Relaxed surfaces of CuTe2I (P21/c)

Miller indices refer to the conventional cell with roughly a = 8.7 Å, b = 4.9 Å, c = 12.9 Å, beta = 115.9°. A slab's termination, or an adsorbate's site, needn't be the most stable one. Unless it was free, the lattice is the bulk crystal's, which may come from another functional.

A (001) slab (4 Cu, 4 I and 8 Te atoms), relaxed in r2SCAN+D4:
16
Lattice="5.0882 0 0 0 8.6413 0 0 0 23.3147" pbc="T T F"
I 4.577 4.244 7.07
Te 1.556 1.203 7.612
Te 2.516 7.28 7.598
Cu 3.33 2.656 8.726
Cu 0.746 5.843 8.72
Te 5.043 1.22 9.95
Te 4.121 7.269 9.942
I 2.05 4.275 10.367
I 3.038 1.369 12.948
Te 0.046 4.423 13.365
Te 0.967 7.016 13.373
Cu 1.758 2.988 14.588
Cu 4.342 8.442 14.594
Te 3.532 4.44 15.703
Te 2.572 7.005 15.716
I 0.512 1.4 16.245
